Relaxed structures: amorphous SiO2/HfO2 with an oxide layer of 50% Bi and 50% Ta

Each slab has the added oxide between SiO2 below and HfO2 above. Learned potentials melted, quenched and relaxed it. DFT then relaxed only its middle, for up to 12 steps.

A slab (Bi4Hf24O112Si24Ta4), relaxed in r2SCAN:
168
Lattice="10.5 0 0 0 10.5 0 0 0 30" pbc="T T F"
O 1.223 1.496 5.524
O 0.797 4.043 5.517
O 8.543 4.627 5.493
O 10.306 6.548 5.515
O 3.434 2.932 5.809
O 5.775 4.204 5.754
O 0.224 9.252 5.853
Si 10.056 5 5.998
Si 1.808 2.898 6.133
Si 1.114 0.074 6.306
Si 7.151 4.893 6.317
O 6.842 6.506 6.349
O 2.092 7.518 6.346
Si 0.482 7.724 6.397
O 2.669 10.062 6.359
Si 4.738 3.371 6.711
O 4.549 8.046 6.655
Si 3.081 8.616 6.993
Si 5.918 7.465 7.286
O 5.706 2.26 7.482
O 10.038 4.964 7.629
O 0.391 0.531 7.674
O 1.788 3.089 7.771
O 7.397 4.171 7.764
O 6.677 8.809 7.768
O 8.363 1.619 7.859
O 4.088 4.281 7.908
O 0.072 7.45 7.973
Si 7.131 2.637 8.249
Si 9.507 0.617 8.481
Si 2.647 4.184 8.643
O 1.87 5.605 8.633
O 5.611 6.534 8.579
O 2.691 8.867 8.559
O 8.942 9.605 8.586
Si 0.286 5.98 8.653
Si 7.537 9.067 9.114
O 6.511 2.092 9.692
O 10.011 1.414 9.825
O 7.984 7.656 9.848
O 4.266 0.212 9.953
Si 3.009 9.594 10.015
O 2.607 3.551 10.15
O 10.137 6.043 10.106
Si 5.522 6.128 10.124
O 6.774 10.028 10.122
O 6.578 4.918 10.296
Si 5.771 0.775 10.353
O 4.072 5.529 10.51
O 1.628 10.222 10.591
O 8.639 3.318 10.667
Si 9.068 7.002 10.873
O 3.396 8.41 11.078
Si 9.547 2.055 11.24
O 5.746 7.329 11.203
Si 3.401 4.304 11.338
Si 7.697 4.449 11.332
O 9.785 8.126 11.745
O 5.896 1.193 11.916
O 8.37 5.852 11.857
O 9.239 0.65 12.037
O 4.514 3.344 11.982
Si 4.545 7.956 12.139
Bi 0.373 9.801 12.25
O 10.299 2.886 12.472
O 7.035 3.682 12.607
O 2.476 4.821 12.563
Si 5.774 2.616 12.66
O 4.969 9.201 13.037
O 4.123 6.731 13.118
Si 3.152 5.638 13.826
O 5.65 2.302 14.216
Ta 9.761 3.403 14.274
O 4.131 4.585 14.634
Bi 7.272 6.337 14.565
O 9.034 5.061 14.68
O 2.066 6.375 14.726
O 8.448 2.271 14.976
O 8.303 8.041 14.995
Bi 5.016 9.92 15.09
O 0.625 3.04 15.367
O 5.474 7.861 15.502
O 0.809 9.11 15.568
O 3.656 1.577 15.741
Ta 4.689 3.086 15.726
Bi 1.472 0.692 16.128
O 9.613 0.368 16.435
Hf 1.831 7.505 16.393
Hf 9.44 8.638 16.439
O 6.863 0.066 16.532
O 3.261 9.407 16.508
Ta 8.092 1.485 16.724
O 6.34 5.846 16.692
O 10.438 7.004 16.746
O 6.316 2.974 16.847
Si 5.151 7.017 16.848
O 3.619 6.563 17.026
O 3.689 3.828 17.169
O 8.717 3.042 17.976
O 5.402 8.021 18.152
O 8.33 8.418 18.162
O 1.783 0.614 18.27
O 1.685 8.376 18.31
Hf 6.872 4.481 18.375
O 8.197 0.628 18.531
O 8.55 5.603 18.506
O 1.505 5.724 18.483
O 5.018 0.266 18.582
O 1.464 3.286 18.581
Hf 3.223 9.663 18.635
Ta 3.083 4.54 18.771
Hf 10.279 4.493 18.791
O 5.011 5.244 18.835
Hf 6.798 9.651 18.762
O 6.64 2.925 19.713
O 3.527 3.038 19.911
Hf 8.565 7.163 19.948
Hf 1.403 1.741 19.966
Hf 8.555 1.843 20.042
Hf 5.103 6.943 20.045
Hf 1.45 7.233 19.992
Hf 5.038 1.671 20.052
O 3.451 8.248 20.092
O 10.127 3.103 20.214
O 10.239 8.174 20.211
O 6.776 8.27 20.253
O 3.168 0.499 20.427
O 10.266 0.631 20.436
O 3.197 5.732 20.446
O 6.852 5.716 20.417
O 10.309 5.694 20.425
O 6.757 0.455 20.508
O 1.508 1.631 22.113
O 5.014 1.627 22.107
O 8.519 1.628 22.108
O 1.518 6.883 22.121
O 5.024 6.882 22.113
O 8.518 6.88 22.116
O 1.515 4.357 22.311
O 5.018 4.354 22.298
O 8.518 4.353 22.307
O 1.513 9.602 22.313
O 5.014 9.602 22.306
O 8.518 9.6 22.309
Hf 3.264 0.219 22.596
Hf 6.766 0.216 22.59
Hf 10.264 0.22 22.597
Hf 3.268 5.473 22.597
Hf 6.768 5.471 22.595
Hf 10.265 5.472 22.603
Hf 1.514 2.884 23.697
Hf 5.016 2.884 23.689
Hf 8.515 2.88 23.694
Hf 1.515 8.136 23.707
Hf 5.017 8.133 23.7
Hf 8.516 8.133 23.703
O 3.264 1.592 24.064
O 6.767 1.588 24.059
O 10.262 1.589 24.07
O 3.269 4.033 24.119
O 6.763 4.03 24.12
O 10.263 4.031 24.127
O 3.274 6.841 24.072
O 6.767 6.838 24.073
O 10.265 6.84 24.078
O 3.265 9.284 24.127
O 6.765 9.282 24.123
O 10.263 9.284 24.131

A slab (Bi4Hf24O112Si24Ta4), relaxed in r2SCAN:
168
Lattice="10.5 0 0 0 10.5 0 0 0 30" pbc="T T F"
O 5.078 5.465 5.407
O 4.267 8.167 5.354
O 4.216 2.88 5.482
O 3.462 0.288 5.596
O 9.48 2.924 5.794
O 6.843 3.628 5.846
O 1.594 2.156 5.876
Si 5.203 6.975 6.033
O 1.657 8.867 5.992
Si 5.261 3.991 6.107
O 6.788 7.422 6.135
Si 3.259 9.254 6.104
O 10.28 0.239 6.229
Si 3.172 1.799 6.153
O 8.656 5.58 6.316
Si 0.085 1.847 6.425
Si 8.335 3.964 6.42
O 9.494 8.159 6.365
Si 0.212 9.227 6.716
Si 8.275 7.118 6.797
O 4.516 6.729 7.472
O 4.916 3.97 7.719
O 3.715 9.208 7.674
O 3.427 1.845 7.764
O 0.013 2.103 8.026
O 8.313 3.641 8.001
O 0.502 9.185 8.334
O 8.092 7.309 8.417
Si 3.869 7.798 8.472
Si 4.4 2.756 8.692
Si 9.313 2.744 8.895
O 2.362 7.375 8.9
O 5.733 1.923 9.087
Si 0.991 8.103 9.444
O 8.342 1.635 9.573
O 4.948 7.74 9.704
O 10.28 7.018 9.77
O 3.573 3.307 9.948
Si 8.661 7.278 9.895
O 9.966 3.657 10.094
Si 6.84 1.464 10.188
O 6.582 10.371 10.386
O 7.41 6.368 10.547
O 8.566 8.678 10.676
O 1.344 8.994 10.732
Si 5.88 7.015 10.822
Si 3.092 2.774 11.395
Si 7.3 9.365 11.425
O 1.493 2.785 11.541
O 5.021 5.828 11.487
O 3.595 1.261 11.614
Si 0.179 3.749 11.556
O 6.769 2.164 11.671
O 0.749 5.246 11.898
O 6.252 8.198 11.872
Si 1.443 9.06 12.337
O 3.812 3.698 12.511
O 9.667 3.349 12.747
O 2.966 9.477 12.714
O 7.883 10.142 12.681
Si 4.278 5.22 12.798
O 0.985 7.633 12.911
Si 3.769 0.372 12.952
O 0.4 10.128 12.967
O 2.955 6.022 13.222
Si 1.326 6.088 13.168
O 5.338 0.187 13.358
Hf 7.127 1.265 13.436
Bi 7.435 5.156 13.608
O 5.355 5.22 14.005
O 9.085 1.033 14.289
O 3.277 1.067 14.341
Si 10.067 10.219 14.351
O 7.736 3.271 14.637
O 0.694 5.56 14.558
O 9.275 8.843 14.709
Bi 9.965 2.918 14.898
O 7.853 6.391 15.209
O 6.457 1.206 15.411
O 0.537 0.09 15.587
O 4.773 8.79 15.601
Hf 4.57 0.231 15.655
O 1.54 7.857 15.825
Ta 8.731 7.812 16.194
Bi 3.583 3.782 16.352
O 1.435 3.859 16.462
O 6.031 4.246 16.476
Hf 1.277 5.859 16.533
Ta 6.821 2.651 16.697
O 3.311 5.873 16.66
Bi 5.361 7.204 16.726
O 7.202 8.559 16.75
O 2.967 10.351 16.749
Ta 1.43 9.347 16.861
O 8.776 2.455 16.993
O 9.793 6.259 17.068
O 4.919 1.786 17.18
O 9.96 8.862 17.39
O 1.959 8.351 18.459
O 3.625 3.657 18.644
O 0.415 0.483 18.737
O 6.603 2.732 18.661
O 1.095 5.267 18.834
O 8.393 0.36 18.923
Hf 9.52 2.065 18.904
O 8.229 7.464 18.946
O 5.104 7.94 18.891
O 3.156 0.822 19.02
O 8.827 4.042 19.099
Hf 9.619 5.885 19.08
O 5.479 0.14 19.214
Ta 4.605 2.023 19.234
Hf 9.803 9.244 19.408
Si 4.868 9.231 19.821
O 0.758 2.647 20.034
Hf 2.241 4.157 20.126
O 6.036 5.496 20.134
O 0.044 7.344 20.088
Hf 1.746 0.833 20.343
Hf 1.97 7.706 20.34
Hf 7.193 3.916 20.389
Hf 6.956 7.219 20.439
Hf 7.15 0.457 20.492
O 3.494 9.225 20.716
O 0.892 9.522 20.721
O 8.512 2.135 20.806
O 5.826 2.208 20.797
O 2.957 5.906 20.817
O 3.273 2.425 20.857
O 8.463 5.756 20.913
O 6.06 9.086 20.922
O 8.525 9.368 20.949
O 2.103 0.554 22.527
O 7.352 0.551 22.527
O 2.102 4.052 22.529
O 7.35 4.054 22.529
O 7.353 7.549 22.526
O 2.102 7.554 22.526
O 4.63 0.554 22.728
O 9.882 0.55 22.727
O 9.88 4.048 22.728
O 4.63 4.056 22.727
O 4.631 7.554 22.725
O 9.881 7.551 22.724
Hf 3.52 2.304 23.011
Hf 8.769 2.299 23.013
Hf 3.519 5.805 23.012
Hf 8.77 5.8 23.011
Hf 3.52 9.303 23.012
Hf 8.771 9.302 23.011
Hf 0.858 0.549 24.114
Hf 6.105 0.552 24.114
Hf 0.856 4.048 24.114
Hf 6.105 4.053 24.115
Hf 0.855 7.55 24.113
Hf 6.107 7.552 24.113
O 2.154 2.301 24.485
O 4.96 2.306 24.54
O 7.4 2.301 24.483
O 10.212 2.299 24.539
O 2.154 5.803 24.485
O 4.962 5.806 24.538
O 7.404 5.805 24.486
O 10.213 5.8 24.536
O 2.154 9.301 24.485
O 4.962 9.302 24.538
O 7.402 9.305 24.483
O 10.212 9.3 24.538

A slab (Bi4Hf24O112Si24Ta4), relaxed in r2SCAN:
168
Lattice="10.5 0 0 0 10.5 0 0 0 30" pbc="T T F"
O 6.141 0.869 5.377
O 4.824 8.987 5.498
O 6.362 3.542 5.604
O 5.346 5.989 5.555
O 8.602 1.873 5.664
O 3.577 0.885 5.997
Si 7.016 2.098 6.004
Si 4.957 0.007 6.105
O 0.947 1.643 6.138
O 10.083 3.88 6.127
O 1.465 5.712 6.231
O 9.335 6.486 6.188
Si 5.143 7.518 6.165
Si 9.977 2.309 6.473
Si 5.979 4.816 6.534
O 6.708 7.78 6.645
Si 10.425 5.354 6.683
Si 2.174 0.802 6.818
O 1.809 9.721 6.79
O 3.753 7.246 7.028
Si 7.979 6.825 7.063
O 7.331 5.355 7.253
Si 2.366 6.455 7.382
O 6.782 2.084 7.617
O 5.356 10.391 7.703
O 5.014 4.557 7.814
O 1.222 7.476 7.927
O 9.706 1.882 8.019
Si 1.21 9.049 8.137
O 10.347 5.186 8.299
O 2.41 1.189 8.414
O 8.545 7.534 8.383
O 10.334 9.829 8.413
Si 6.513 0.741 8.474
O 2.702 5.34 8.509
O 7.905 10.429 8.492
Si 9.359 0.531 8.854
Si 4.13 4.897 9.13
O 2.076 9.46 9.467
Si 2.673 0.449 9.847
O 3.798 3.439 9.777
Si 10.208 4.508 9.793
O 6.085 1.357 9.895
Si 8.974 7.224 9.947
O 1.194 4.054 10.167
O 9.379 0.729 10.443
O 4.377 5.898 10.408
O 10.289 8.073 10.4
O 9.409 3.259 10.471
O 9.38 5.732 10.465
O 4.057 10.448 10.488
Si 2.503 3.32 10.75
O 7.667 7.543 10.847
O 2.24 1.702 10.861
Si 5.424 0.513 11.106
O 2.08 6.969 11.335
O 6.526 9.833 11.264
Si 9.378 1.98 11.478
Si 0.906 8.052 11.586
Si 3.338 5.953 11.727
O 1.254 9.614 11.908
O 2.846 4.375 11.98
Si 7.164 8.551 11.988
O 8.12 2.214 12.445
O 5.267 1.249 12.523
O 0.123 1.583 12.482
O 8.496 9.082 12.791
Si 0.935 0.272 13.028
O 0.123 7.579 12.981
O 3.965 6.468 13.093
O 6.158 8.074 13.1
O 2.307 0.666 13.693
Bi 7.032 0.875 13.678
Si 9.668 8.628 13.811
O 10.451 10.007 14.128
Bi 9.473 5.448 14.176
O 7 5.751 14.323
Hf 5.209 7.131 14.556
O 6.362 2.35 15.005
O 4.699 4.764 15.005
O 0.957 5.365 14.952
O 9.114 7.714 15.062
Bi 3.593 1.081 15.216
O 4.599 9.028 15.218
O 2.607 3 15.287
Ta 6.543 4.243 15.372
O 8.627 4.007 15.52
Ta 2.728 4.879 15.516
O 3.509 6.815 15.884
O 7.446 10.039 15.85
O 6.492 7.479 16.471
O 2.487 10.272 16.615
Ta 8.008 8.597 16.696
O 9.975 9.496 16.843
Bi 9.473 2.296 16.98
Hf 3.789 8.557 16.974
O 6.463 4.584 17.18
O 2.641 4.735 17.322
Ta 0.885 9.955 17.871
O 10.209 3.85 18.1
O 2.034 8.385 18.169
O 0.721 1.336 18.334
O 4.919 9.537 18.401
O 7.96 1.817 18.497
O 8.283 6.915 18.518
O 4.531 7.024 18.544
O 7.766 9.419 18.474
O 4.834 1.73 18.61
Hf 6.339 5.83 18.703
Hf 6.327 0.45 18.988
Hf 3.032 5.572 19.069
O 1.068 6.234 19.144
Hf 9.714 5.465 19.266
O 0.019 9.379 19.515
O 4.912 4.625 19.552
O 7.733 4.633 19.636
O 2.523 3.865 19.921
Hf 0.994 2.531 20.149
Hf 4.342 2.755 20.179
Hf 1.305 8.033 20.245
Hf 8.029 8.252 20.188
Hf 4.572 8.445 20.236
Hf 8.251 2.83 20.313
O 6.445 7.012 20.532
O 2.861 9.303 20.481
O 10.034 4.043 20.63
O 6.353 9.611 20.558
O 9.788 1.528 20.729
O 2.733 1.579 20.736
O 6.385 1.837 20.665
O 3.04 6.797 20.732
O 9.721 7.04 20.731
O 1.102 2.79 22.37
O 4.596 2.793 22.368
O 8.104 2.79 22.366
O 1.101 8.039 22.365
O 4.596 8.042 22.364
O 8.103 8.04 22.362
O 1.105 0.263 22.559
O 4.604 0.267 22.558
O 8.105 0.265 22.56
O 1.106 5.512 22.56
O 4.603 5.516 22.559
O 8.105 5.514 22.554
Hf 6.356 6.631 22.846
Hf 9.856 6.631 22.847
Hf 2.853 1.384 22.852
Hf 6.355 1.382 22.851
Hf 9.856 1.381 22.852
Hf 2.854 6.633 22.851
Hf 8.106 4.048 23.947
Hf 1.104 9.295 23.949
Hf 4.603 9.298 23.949
Hf 8.105 9.294 23.947
Hf 1.105 4.046 23.953
Hf 4.604 4.049 23.951
O 2.853 2.757 24.324
O 6.353 2.757 24.319
O 9.855 2.754 24.322
O 2.852 8.006 24.32
O 6.354 8.005 24.314
O 9.853 8.003 24.317
O 2.857 5.199 24.381
O 6.357 5.197 24.374
O 9.853 5.197 24.376
O 2.855 10.448 24.378
O 6.354 10.446 24.377
O 9.855 10.444 24.379

A slab (Bi4Hf24O112Si24Ta4), relaxed in r2SCAN:
168
Lattice="10.5 0 0 0 10.5 0 0 0 30" pbc="T T F"
O 1.266 4.502 5.367
O 9.204 5.132 5.544
O 0.423 7.21 5.475
O 2.024 1.841 5.692
O 6.231 4.824 5.731
O 7.524 7.031 5.8
O 1.295 9.807 5.76
Si 0.225 5.643 5.931
O 9.134 9.117 5.915
O 6.347 9.361 5.881
O 3.734 3.728 6.076
Si 7.704 5.474 6.138
Si 2.143 3.384 6.196
Si 0.193 8.676 6.2
O 3.873 10.435 6.284
Si 2.305 0.413 6.426
Si 7.675 8.526 6.362
Si 4.957 4.532 6.76
Si 5.14 9.681 6.957
O 4.251 5.845 7.398
O 0.579 5.734 7.525
O 1.551 3.405 7.738
O 7.866 5.01 7.687
O 4.654 8.32 7.696
O 0.396 8.59 7.792
O 2.048 0.667 8.009
O 5.615 3.677 7.977
O 7.579 8.41 7.987
O 5.914 10.472 8.158
O 7.849 2.363 8.426
Si 7.139 3.821 8.506
Si 4.088 7.032 8.486
Si 1.022 4.642 8.649
O 2.556 7.418 8.836
Si 7.001 9.549 8.982
O 10.328 1.292 9.084
Si 1.189 8.236 9.14
Si 1.275 0.66 9.416
O 8.165 0.006 9.517
Si 8.768 1.503 9.525
O 10.191 4.629 9.61
O 2.193 4.934 9.747
O 4.827 6.544 9.815
O 0.141 7.29 9.966
O 1.337 9.618 9.959
O 7.042 4.239 10.062
O 6.368 8.78 10.22
O 2.018 1.492 10.591
Si 10.064 5.937 10.625
O 8.775 2.104 11.001
O 8.57 6.008 11.192
Si 2.086 5.038 11.38
Si 4.719 6.509 11.421
Si 7.347 4.938 11.473
O 0.634 5.62 11.825
Si 6.142 8.87 11.807
O 3.305 5.926 11.918
Si 2.559 2.063 11.997
O 5.966 5.65 11.978
O 4.765 7.998 12.049
O 2.166 3.607 12.058
O 4.168 1.926 12.162
O 5.792 10.396 12.166
O 7.29 8.183 12.642
O 7.744 3.997 12.719
Bi 9.407 2.712 12.895
Si 5.008 0.916 13.109
O 1.852 1.441 13.318
O 8.606 0.988 13.777
O 3.936 0.149 14.078
O 6.076 1.618 14.089
Bi 8.714 8.314 14.251
Si 2.605 0.941 14.712
Si 7.333 0.775 14.764
O 7.033 9.674 14.909
Bi 4.807 8.274 15.135
Bi 6.439 4.75 15.311
O 8.14 6.555 15.379
O 1.682 10.321 15.355
O 8.986 4.038 15.488
O 3.081 2.086 15.72
O 0.214 6.5 15.813
O 3.135 6.999 15.966
O 9.515 9.354 16.027
O 7.557 1.554 16.166
O 5.683 6.621 16.178
O 4.567 4.29 16.274
O 10.383 1.62 16.375
Ta 9.223 5.677 16.77
Ta 0.336 10.269 16.807
Ta 8.942 2.653 16.933
O 4.503 9.221 16.894
Ta 1.589 6.966 17.046
O 7.425 4.326 17.294
O 1.473 8.78 17.394
Hf 3.562 3.004 17.505
O 2.32 4.976 17.511
O 10.215 4.096 17.614
Hf 4.306 5.998 17.611
O 2.365 1.11 18.159
O 8.198 6.481 18.235
O 4.945 1.594 18.336
O 0.096 6.409 18.323
Hf 3.924 10.231 18.405
O 10.023 10.36 18.506
O 8.722 2.193 18.747
O 4.922 4.403 18.69
O 2.749 7.022 18.789
O 5.635 6.819 18.961
Hf 0.959 4.576 19.214
Hf 6.811 4.991 19.193
O 2.595 3.315 19.351
O 5.501 9.838 19.683
O 2.605 9.699 19.832
O 9.005 4.694 19.865
Hf 9.252 6.788 20.021
Hf 2.014 1.519 20.139
Hf 5.817 1.448 20.165
O 7.962 8.48 20.165
O 0.413 2.959 20.324
O 6.819 3.223 20.281
Hf 9.34 9.933 20.279
O 0.086 8.349 20.43
Hf 2.178 7.91 20.528
Hf 5.915 7.962 20.547
Hf 8.914 2.869 20.629
O 0.697 5.942 20.782
O 7.717 0.825 20.872
O 3.948 1.277 20.881
O 7.286 6.211 20.875
O 0.366 0.608 20.967
O 4.032 7.413 21.086
O 2.228 4.463 22.512
O 5.731 4.455 22.515
O 9.227 4.458 22.512
O 2.223 9.709 22.512
O 5.729 9.706 22.517
O 9.219 9.709 22.515
O 2.228 1.733 22.713
O 5.728 1.73 22.72
O 9.226 1.734 22.716
O 2.226 6.985 22.698
O 5.725 6.979 22.705
O 9.223 6.983 22.702
Hf 0.475 0.619 23.001
Hf 3.976 0.619 23.008
Hf 7.477 0.616 23.009
Hf 0.474 5.868 22.99
Hf 3.973 5.866 22.996
Hf 7.475 5.864 22.996
Hf 2.228 3.205 24.098
Hf 5.729 3.201 24.102
Hf 9.229 3.204 24.1
Hf 2.224 8.449 24.091
Hf 5.726 8.447 24.096
Hf 9.224 8.447 24.094
O 0.479 2.053 24.529
O 3.977 2.053 24.534
O 7.479 2.051 24.537
O 0.477 4.494 24.463
O 3.975 4.492 24.468
O 7.48 4.492 24.47
O 0.476 7.298 24.518
O 3.972 7.297 24.522
O 7.474 7.295 24.522
O 0.471 9.738 24.466
O 3.97 9.737 24.47
O 7.473 9.736 24.475

A slab (Bi4Hf24O112Si24Ta4), relaxed in r2SCAN:
168
Lattice="10.5 0 0 0 10.5 0 0 0 30" pbc="T T F"
O 4.432 2.27 5.298
O 1.666 3.479 5.415
O 6.175 0.134 5.583
O 9.395 3.806 5.642
O 7.003 2.709 5.716
Si 5.783 1.675 6.025
Si 3.135 2.977 6.031
O 8.606 9.774 5.967
O 6.801 7.912 6.24
O 7.207 5.324 6.258
O 0.163 8.031 6.29
Si 0.353 3.848 6.366
Si 7.929 3.869 6.369
Si 7.053 9.508 6.41
O 0.58 0.2 6.523
O 3.737 4.37 6.596
O 2.503 6.864 6.743
Si 10.016 9.482 6.706
O 2.725 1.775 7.036
O 0.433 5.36 6.983
Si 6.63 6.561 7.145
Si 0.928 6.899 7.196
Si 3.577 5.791 7.342
O 5.041 6.431 7.434
Si 1.262 1.297 7.526
O 0.365 2.667 7.513
O 5.627 1.62 7.66
O 8.175 3.65 7.955
O 6.676 9.743 7.982
O 9.646 9.429 8.274
O 7.392 6.573 8.589
Si 6.426 0.661 8.717
O 2.892 5.455 8.773
O 0.65 7.372 8.751
O 1.536 0.612 8.955
O 7.923 1.244 8.98
Si 7.772 2.837 9.284
Si 10.164 8.531 9.512
O 6.204 3.176 9.727
O 3.544 2.248 9.938
O 5.595 0.681 10.102
Si 7.802 6.782 10.155
O 8.808 8.052 10.215
Si 2.218 1.349 10.281
Bi 2.418 6.601 10.443
Si 5.079 2.208 10.456
O 8.724 3.064 10.536
O 8.767 5.595 10.686
O 0.695 8.965 10.652
O 1.139 2.342 10.961
O 6.532 6.897 11.14
O 2.613 0.119 11.243
O 1.75 4.882 11.17
Si 8.767 4.263 11.607
O 5.113 2.617 12.016
Si 1.143 3.612 11.973
Si 1.55 9.584 11.953
O 10.146 4.073 12.397
O 2.364 8.322 12.547
O 7.44 4.269 12.555
O 0.569 10.424 12.869
Bi 6.091 5.89 12.957
O 7.634 1.328 13.079
O 2.03 3.256 13.274
Ta 6.227 2.281 13.547
O 2.889 5.608 13.835
Bi 9.561 0.392 14.263
O 7.241 6.949 14.258
O 5.145 1.064 14.454
Si 2.307 4.258 14.54
O 9.903 2.402 14.645
Bi 2.804 7.539 14.644
O 0.784 7.264 14.76
O 6.554 3.515 14.938
O 6.037 9.196 14.907
O 0.939 4.394 15.403
Si 7.175 8.126 15.404
O 3.517 3.772 15.531
O 8.658 8.778 15.489
Si 5.194 10.403 15.621
Si 10.111 3.513 15.797
O 0.619 10.103 15.763
O 8.789 4.519 15.889
O 3.671 9.894 15.912
Hf 10.484 8.161 16.248
Si 7.284 4.051 16.331
O 5.935 0.49 16.903
O 6.113 5.043 16.917
O 6.715 7.638 16.858
O 3.43 6.275 16.968
Ta 2.092 10.275 17.04
O 2.513 1.579 17.158
O 10.295 2.751 17.205
Ta 4.003 4.506 17.238
O 7.502 2.856 17.377
O 1.746 8.267 17.38
O 9.677 6.985 17.552
O 4.804 3.02 18.359
O 2.544 4.125 18.399
O 0.436 10.441 18.419
Hf 6.452 1.605 18.503
Hf 6.423 6.761 18.56
Hf 9.994 1.712 18.823
O 2.87 10.17 18.809
O 8.18 0.647 19.019
O 8.106 5.514 18.951
O 4.717 5.559 18.957
Hf 3.185 1.803 19.083
Hf 2.928 6.857 19.069
O 4.909 8.033 19.213
O 1.003 6.021 19.251
Ta 9.661 6.792 19.401
O 4.912 0.791 19.474
O 7.846 7.935 19.546
O 1.276 2.116 19.691
O 9.756 3.326 20.048
O 6.575 3.005 20.233
O 10.184 8.419 20.249
Hf 1.432 4.137 20.325
Hf 1.255 9.838 20.315
O 2.603 8.291 20.412
Hf 4.487 9.595 20.434
Hf 4.857 4.23 20.499
Hf 8.094 4.285 20.55
Hf 8.314 9.677 20.47
O 3.235 3.084 20.723
O 3 5.575 20.836
O 9.97 0.393 20.93
O 2.905 0.383 21.041
O 6.411 5.57 20.984
O 9.725 5.67 21.005
O 6.457 10.164 20.969
O 1.193 4.382 22.597
O 4.692 4.385 22.595
O 8.201 4.383 22.596
O 1.194 9.632 22.596
O 4.695 9.636 22.596
O 8.201 9.632 22.596
O 1.193 1.66 22.792
O 4.69 1.663 22.789
O 8.191 1.661 22.794
O 1.19 6.91 22.795
O 4.69 6.912 22.792
O 8.187 6.91 22.794
Hf 2.941 0.549 23.079
Hf 9.942 0.547 23.079
Hf 6.44 0.551 23.08
Hf 2.939 5.8 23.081
Hf 6.438 5.799 23.082
Hf 9.939 5.797 23.082
Hf 1.193 3.134 24.181
Hf 4.691 3.135 24.179
Hf 8.194 3.134 24.18
Hf 1.191 8.385 24.181
Hf 4.69 8.385 24.181
Hf 8.191 8.384 24.181
O 2.943 1.988 24.605
O 6.439 1.989 24.605
O 9.942 1.988 24.603
O 2.941 4.43 24.554
O 6.442 4.428 24.551
O 9.943 4.428 24.556
O 2.941 7.239 24.606
O 6.436 7.238 24.608
O 9.938 7.237 24.606
O 2.94 9.68 24.552
O 6.442 9.679 24.55
O 9.943 9.678 24.554
